Relaxed structures: P-3m1 Ta2C(01-11) on C2/c LaNbO4(010)

5 cells of Ta2C(01-11) on 3 of LaNbO4(010), with [10-1-1] along [100]; the film is strained by +0.9% and −1.8% in the plane and +0.6% along its normal. The learned potential PET-MAD placed the film on the substrate, for up to three pairs of terminations. DFT then relaxed up to 6 Å on each side of the interface, with the rest of the substrate held and the rest of the film rigid, and the same atoms of each slab alone.

The interface (25 C, 24 La, 24 Nb, 96 O and 50 Ta atoms), relaxed in r2SCAN+rVV10:
219
Lattice="-4.7843 5.5417 0 -10.7935 -5.5417 0 0 0 48" pbc="T T F"
O -10.721 -1.071 7.396
O -5.529 -1.071 7.396
O -12.645 1.091 7.395
O -7.452 1.091 7.395
O -2.26 1.091 7.395
O -5.12 4.471 7.396
La -9.293 -2.765 8.277
La -8.885 2.777 8.277
La -3.693 2.777 8.277
Nb -11.686 0.007 8.505
Nb -6.493 0.007 8.505
Nb -1.3 0.007 8.505
O -10.846 -4.272 9.3
O -12.926 -1.263 9.299
O -7.733 -1.263 9.299
O -2.541 -1.263 9.299
O -10.437 1.27 9.3
O -5.245 1.27 9.3
O -8.33 -4.204 10.11
O -10.25 -1.333 10.11
O -5.057 -1.333 10.11
O -7.922 1.338 10.11
O -2.729 1.338 10.11
O -4.649 4.208 10.11
Nb -14.28 0.003 10.869
Nb -9.087 0.003 10.869
Nb -3.895 0.003 10.869
La -11.886 -2.767 11.196
La -6.694 -2.767 11.196
La -6.285 2.775 11.196
O -10.681 -4.719 12.037
O -13.099 -0.821 12.039
O -7.906 -0.821 12.039
O -2.714 -0.821 12.039
O -10.272 0.822 12.037
O -5.08 0.822 12.037
O -8.114 -3.599 13.078
O -10.468 -1.942 13.078
O -5.276 -1.942 13.078
O -7.706 1.942 13.078
O -2.514 1.942 13.078
O -4.867 3.599 13.078
La -11.683 0 13.944
La -6.491 0 13.944
La -1.298 0 13.944
Nb -9.291 -2.771 14.245
Nb -8.883 2.771 14.245
Nb -3.69 2.771 14.245
O -10.426 -4.08 15.062
O -13.349 -1.461 15.062
O -8.157 -1.461 15.062
O -2.964 -1.461 15.062
O -10.018 1.461 15.062
O -4.825 1.461 15.062
O -10.753 -1.461 15.803
O -5.56 -1.461 15.803
O -12.614 1.461 15.803
O -7.421 1.461 15.803
O -2.229 1.461 15.803
O -5.152 4.08 15.803
Nb -11.887 -2.771 16.62
Nb -6.695 -2.771 16.62
Nb -6.287 2.771 16.62
La -14.28 0 16.92
La -9.087 0 16.92
La -3.894 0 16.92
O -10.711 -3.599 17.786
O -13.064 -1.942 17.786
O -7.872 -1.942 17.786
O -10.302 1.942 17.786
O -5.11 1.942 17.786
O -7.463 3.599 17.786
O -10.507 -0.829 18.811
O -5.314 -0.829 18.811
O -12.86 0.829 18.811
O -7.668 0.829 18.811
O -2.475 0.829 18.811
O -4.906 4.713 18.811
La -9.291 -2.771 19.677
La -8.883 2.771 19.677
La -3.69 2.771 19.677
Nb -11.683 0 19.978
Nb -6.491 0 19.978
Nb -1.298 0 19.978
O -10.957 -4.232 20.795
O -12.818 -1.31 20.795
O -7.625 -1.31 20.795
O -10.549 1.31 20.795
O -5.356 1.31 20.795
O -7.217 4.232 20.795
O -8.361 -4.232 21.536
O -10.222 -1.31 21.536
O -5.029 -1.31 21.536
O -7.952 1.31 21.536
O -2.76 1.31 21.536
O -4.621 4.232 21.536
Nb -14.28 0 22.353
Nb -9.087 0 22.353
Nb -3.894 0 22.353
La -11.887 -2.771 22.654
La -6.695 -2.771 22.654
La -6.287 2.771 22.654
O -10.672 -4.713 23.52
O -13.103 -0.829 23.52
O -7.91 -0.829 23.52
O -2.718 -0.829 23.52
O -10.264 0.829 23.52
O -5.071 0.829 23.52
O -8.179 -3.613 24.534
O -10.459 -1.93 24.51
O -2.542 1.92 24.478
O -5.237 -1.975 24.607
O -7.712 1.944 24.571
O -4.875 3.575 24.561
La -11.715 0.01 25.389
La -6.469 0.007 25.428
La -1.304 -0.003 25.393
Nb -9.325 -2.752 25.714
Nb -3.687 2.71 25.706
Nb -8.841 2.754 25.79
O -8.016 -1.563 26.477
O -13.271 -1.512 26.474
O -4.839 1.409 26.506
O -10.551 -3.953 26.61
O -10.124 1.517 26.608
O -7.644 4.016 26.631
O -2.315 1.413 27.129
O -10.654 -1.372 27.174
O -5.421 -1.466 27.307
O -12.732 1.387 27.255
O -7.537 1.432 27.27
O -5.077 4.037 27.292
Nb -6.698 -2.809 27.864
Nb -12.046 -2.575 27.917
Nb -6.337 2.809 28.068
La -3.77 0.092 28.34
La -9.156 0.001 28.403
La -14.569 0.136 28.441
O -13.569 -2.021 28.977
O -7.853 -1.902 28.999
O -11.731 -3.824 29.45
O -10.695 1.942 29.522
O -5.122 2.001 29.66
O -7.987 2.119 29.895
Ta -11.03 -2.286 30.817
Ta -6.483 3.368 30.801
Ta -4.768 -2.242 30.914
Ta -3.399 3.334 30.909
Ta -8.027 -2.21 30.987
C -9.509 -0.719 31.014
C -3.281 -0.695 30.993
C -4.861 4.846 30.958
C -12.594 -0.761 31.113
C -6.371 -0.748 31.068
Ta -11.091 0.703 31.308
Ta -1.632 0.74 31.281
Ta -7.901 0.721 31.417
Ta -4.833 0.739 31.356
Ta -14.098 0.744 31.482
Ta -12.594 -1.04 33.32
Ta -9.496 -0.994 33.286
Ta -6.351 -1.025 33.308
Ta -3.227 -0.993 33.255
Ta -4.937 4.537 33.281
C -14.157 0.49 33.529
C -11.042 0.521 33.461
C -7.924 0.502 33.509
C -4.796 0.496 33.485
C -1.689 0.526 33.455
Ta -9.491 2.057 33.633
Ta -10.94 -3.486 33.659
Ta -7.802 -3.501 33.7
Ta -6.354 2.046 33.658
Ta -3.24 2.03 33.662
Ta -14.142 0.267 35.639
Ta -11.026 0.267 35.639
Ta -7.911 0.267 35.639
Ta -4.795 0.267 35.639
Ta -1.679 0.267 35.639
C -10.931 -3.759 35.84
C -7.816 -3.759 35.84
C -9.485 1.782 35.84
C -6.369 1.782 35.84
C -3.253 1.782 35.84
Ta -12.505 -2.244 36.041
Ta -9.39 -2.244 36.041
Ta -6.274 -2.244 36.041
Ta -7.943 3.297 36.041
Ta -4.827 3.297 36.041
Ta -10.939 -4.01 38.032
Ta -7.824 -4.01 38.032
Ta -9.493 1.532 38.032
Ta -6.377 1.532 38.032
Ta -3.261 1.532 38.032
C -12.507 -2.494 38.22
C -9.391 -2.494 38.22
C -6.276 -2.494 38.22
C -7.945 3.047 38.22
C -4.829 3.048 38.22
Ta -14.076 -0.984 38.352
Ta -10.96 -0.984 38.352
Ta -7.845 -0.984 38.352
Ta -4.729 -0.984 38.352
Ta -6.398 4.558 38.352
Ta -12.508 -2.628 40.339
Ta -9.393 -2.628 40.339
Ta -6.277 -2.628 40.339
Ta -7.946 2.913 40.339
Ta -4.83 2.913 40.339
Ta -10.853 -5.255 40.616
C -14.073 -1.154 40.65
C -10.957 -1.154 40.65
C -7.842 -1.154 40.65
C -4.726 -1.154 40.65
Ta -12.521 0.287 40.616
Ta -9.406 0.287 40.616
Ta -6.29 0.287 40.616
Ta -3.175 0.287 40.616
C -6.395 4.388 40.65

The strained slab of P-3m1 Ta2C(01-11) alone (25 C and 50 Ta atoms), relaxed in r2SCAN+rVV10:
75
Lattice="-4.7843 5.5417 0 -10.7935 -5.5417 0 0 0 23.04" pbc="T T F"
Ta -10.79 -2.07 6.727
Ta -7.675 -2.07 6.727
Ta -4.559 -2.07 6.727
C -12.355 -0.589 6.665
C -9.239 -0.589 6.665
C -6.123 -0.589 6.665
C -3.008 -0.589 6.665
Ta -6.228 3.472 6.727
Ta -3.113 3.472 6.727
C -4.677 4.953 6.665
Ta -9.125 -4.666 7.014
Ta -10.794 0.875 7.014
Ta -7.678 0.875 7.014
Ta -4.563 0.875 7.014
Ta -1.447 0.875 7.014
Ta -12.338 -0.812 8.988
Ta -9.223 -0.812 8.988
Ta -6.107 -0.813 8.988
Ta -2.991 -0.812 8.988
Ta -4.66 4.729 8.988
C -13.905 0.702 9.156
C -10.79 0.702 9.156
C -7.674 0.702 9.156
C -4.558 0.702 9.156
C -1.443 0.702 9.156
Ta -10.685 -3.316 9.348
Ta -7.57 -3.316 9.348
Ta -9.239 2.226 9.348
Ta -6.123 2.226 9.348
Ta -3.007 2.226 9.348
Ta -13.899 0.446 11.32
Ta -10.784 0.446 11.32
Ta -7.668 0.446 11.32
Ta -4.553 0.446 11.32
Ta -1.437 0.446 11.32
C -10.689 -3.58 11.521
C -7.573 -3.58 11.521
C -9.242 1.961 11.521
C -6.127 1.961 11.521
C -3.011 1.961 11.521
Ta -12.263 -2.065 11.722
Ta -9.148 -2.065 11.722
Ta -6.032 -2.065 11.722
Ta -7.701 3.476 11.722
Ta -4.585 3.476 11.722
Ta -10.697 -3.831 13.713
Ta -7.582 -3.831 13.713
Ta -9.25 1.711 13.713
Ta -6.135 1.711 13.713
Ta -3.019 1.711 13.713
C -12.265 -2.315 13.901
C -9.149 -2.315 13.901
C -6.034 -2.315 13.901
C -7.703 3.227 13.901
C -4.587 3.227 13.901
Ta -13.834 -0.805 14.033
Ta -10.718 -0.805 14.033
Ta -7.603 -0.805 14.033
Ta -4.487 -0.805 14.033
Ta -6.156 4.737 14.033
Ta -12.266 -2.449 16.02
Ta -9.15 -2.449 16.02
Ta -6.035 -2.449 16.02
Ta -7.704 3.092 16.02
Ta -4.588 3.092 16.02
Ta -10.61 -5.076 16.297
C -13.831 -0.975 16.331
C -10.715 -0.975 16.331
C -7.599 -0.975 16.331
C -4.484 -0.975 16.331
Ta -12.279 0.466 16.297
Ta -9.164 0.466 16.297
Ta -6.048 0.466 16.297
Ta -2.933 0.466 16.297
C -6.152 4.567 16.331
